Relaxed structures: SrMgPd5P2

In SrMgPd5P2, one P atom in 8 was replaced by As or Se. All runs used one cell of 36 atoms, in which the atoms and the lattice relaxed.

SrMgPd5P2 (P4/mmm), relaxed in optPBE-vdW (VASP):
{"group": "P4/mmm", "cell": {"a": 4.214, "c": 8.547}, "sites": [["Mg", "1b", 0, 0, 0.5], ["P", "2h", 0.5, 0.5, 0.1333], ["Pd", "1d", 0.5, 0.5, 0.5], ["Pd", "4i", 0, 0.5, 0.2807], ["Sr", "1a", 0, 0, 0]]}

As substituting for P in SrMgPd5P2 (P4/mmm), 1 in 8, relaxed in r2SCAN (VASP):
{"group": "I4mm", "cell": {"a": 8.378, "c": 16.912}, "sites": [["As", "2a", 0, 0, 0.3172], ["Mg", "8c", 0.2499, 0.2499, 0.0002], ["P", "2a", 0, 0, 0.174], ["P", "2a", 0, 0, 0.6828], ["P", "2a", 0, 0, 0.8169], ["P", "4b", 0, 0.5, 0.1834], ["P", "4b", 0, 0.5, 0.317], ["Pd", "2a", 0, 0, 0.0007], ["Pd", "2a", 0, 0, 0.4996], ["Pd", "4b", 0, 0.5, 0.0007], ["Pd", "8d", 0, 0.2488, 0.8906], ["Pd", "8d", 0, 0.2496, 0.6096], ["Pd", "8d", 0, 0.2527, 0.1089], ["Pd", "8d", 0, 0.2563, 0.3926], ["Sr", "8c", 0.2495, 0.2495, 0.7498]]}

As substituting for P in SrMgPd5P2 (P4/mmm), 1 in 8, relaxed in PBEsol (VASP):
{"group": "I4mm", "cell": {"a": 8.291, "c": 16.869}, "sites": [["As", "2a", 0, 0, 0.3169], ["Mg", "8c", 0.2499, 0.2499, 0.0002], ["P", "2a", 0, 0, 0.1735], ["P", "2a", 0, 0, 0.6821], ["P", "2a", 0, 0, 0.8176], ["P", "4b", 0, 0.5, 0.1828], ["P", "4b", 0, 0.5, 0.3178], ["Pd", "2a", 0, 0, 0.0007], ["Pd", "2a", 0, 0, 0.4998], ["Pd", "4b", 0, 0.5, 0.0006], ["Pd", "8d", 0, 0.249, 0.8901], ["Pd", "8d", 0, 0.2497, 0.6101], ["Pd", "8d", 0, 0.2528, 0.1093], ["Pd", "8d", 0, 0.2558, 0.3921], ["Sr", "8c", 0.2493, 0.2493, 0.7498]]}

As substituting for P in SrMgPd5P2 (P4/mmm), 1 in 8, relaxed in optPBE-vdW (VASP):
{"group": "I4mm", "cell": {"a": 8.473, "c": 17.101}, "sites": [["As", "2a", 0, 0, 0.3171], ["Mg", "8c", 0.2498, 0.2498, 0.0002], ["P", "2a", 0, 0, 0.1738], ["P", "2a", 0, 0, 0.6828], ["P", "2a", 0, 0, 0.8168], ["P", "4b", 0, 0.5, 0.1834], ["P", "4b", 0, 0.5, 0.317], ["Pd", "2a", 0, 0, 0.0007], ["Pd", "2a", 0, 0, 0.4996], ["Pd", "4b", 0, 0.5, 0.0008], ["Pd", "8d", 0, 0.2488, 0.8906], ["Pd", "8d", 0, 0.2496, 0.6095], ["Pd", "8d", 0, 0.2528, 0.1088], ["Pd", "8d", 0, 0.2563, 0.3928], ["Sr", "8c", 0.2494, 0.2494, 0.7498]]}

Se substituting for P in SrMgPd5P2 (P4/mmm), 1 in 8, relaxed in r2SCAN (VASP):
{"group": "I4mm", "cell": {"a": 8.375, "c": 17.137}, "sites": [["Mg", "8c", 0.2485, 0.2485, 0.5003], ["P", "2a", 0, 0, 0.1438], ["P", "2a", 0, 0, 0.6831], ["P", "2a", 0, 0, 0.8154], ["P", "4b", 0, 0.5, 0.1878], ["P", "4b", 0, 0.5, 0.3211], ["Pd", "2a", 0, 0, 0.0025], ["Pd", "2a", 0, 0, 0.5028], ["Pd", "4b", 0, 0.5, 0.4995], ["Pd", "8d", 0, 0.2468, 0.8896], ["Pd", "8d", 0, 0.2496, 0.612], ["Pd", "8d", 0, 0.2554, 0.3954], ["Pd", "8d", 0, 0.2636, 0.1073], ["Se", "2a", 0, 0, 0.3145], ["Sr", "8c", 0.2467, 0.2467, 0.2506]]}

Se substituting for P in SrMgPd5P2 (P4/mmm), 1 in 8, relaxed in PBEsol (VASP):
{"group": "I4mm", "cell": {"a": 8.293, "c": 17.012}, "sites": [["Mg", "8c", 0.2489, 0.2489, 0.5003], ["P", "2a", 0, 0, 0.1499], ["P", "2a", 0, 0, 0.6817], ["P", "2a", 0, 0, 0.8159], ["P", "4b", 0, 0.5, 0.1872], ["P", "4b", 0, 0.5, 0.3216], ["Pd", "2a", 0, 0, 0.0031], ["Pd", "2a", 0, 0, 0.5025], ["Pd", "4b", 0, 0.5, 0.4994], ["Pd", "8d", 0, 0.247, 0.8898], ["Pd", "8d", 0, 0.2503, 0.6119], ["Pd", "8d", 0, 0.2538, 0.394], ["Pd", "8d", 0, 0.2624, 0.1081], ["Se", "2a", 0, 0, 0.3119], ["Sr", "8c", 0.248, 0.248, 0.2505]]}

Se substituting for P in SrMgPd5P2 (P4/mmm), 1 in 8, relaxed in optPBE-vdW (VASP):
{"group": "I4mm", "cell": {"a": 8.471, "c": 17.289}, "sites": [["Mg", "8c", 0.2487, 0.2487, 0.5003], ["P", "2a", 0, 0, 0.1462], ["P", "2a", 0, 0, 0.6826], ["P", "2a", 0, 0, 0.8152], ["P", "4b", 0, 0.5, 0.188], ["P", "4b", 0, 0.5, 0.3215], ["Pd", "2a", 0, 0, 0.0027], ["Pd", "2a", 0, 0, 0.5027], ["Pd", "4b", 0, 0.5, 0.4995], ["Pd", "8d", 0, 0.2468, 0.89], ["Pd", "8d", 0, 0.25, 0.6117], ["Pd", "8d", 0, 0.2543, 0.3953], ["Pd", "8d", 0, 0.2631, 0.1074], ["Se", "2a", 0, 0, 0.3114], ["Sr", "8c", 0.2474, 0.2474, 0.2506]]}
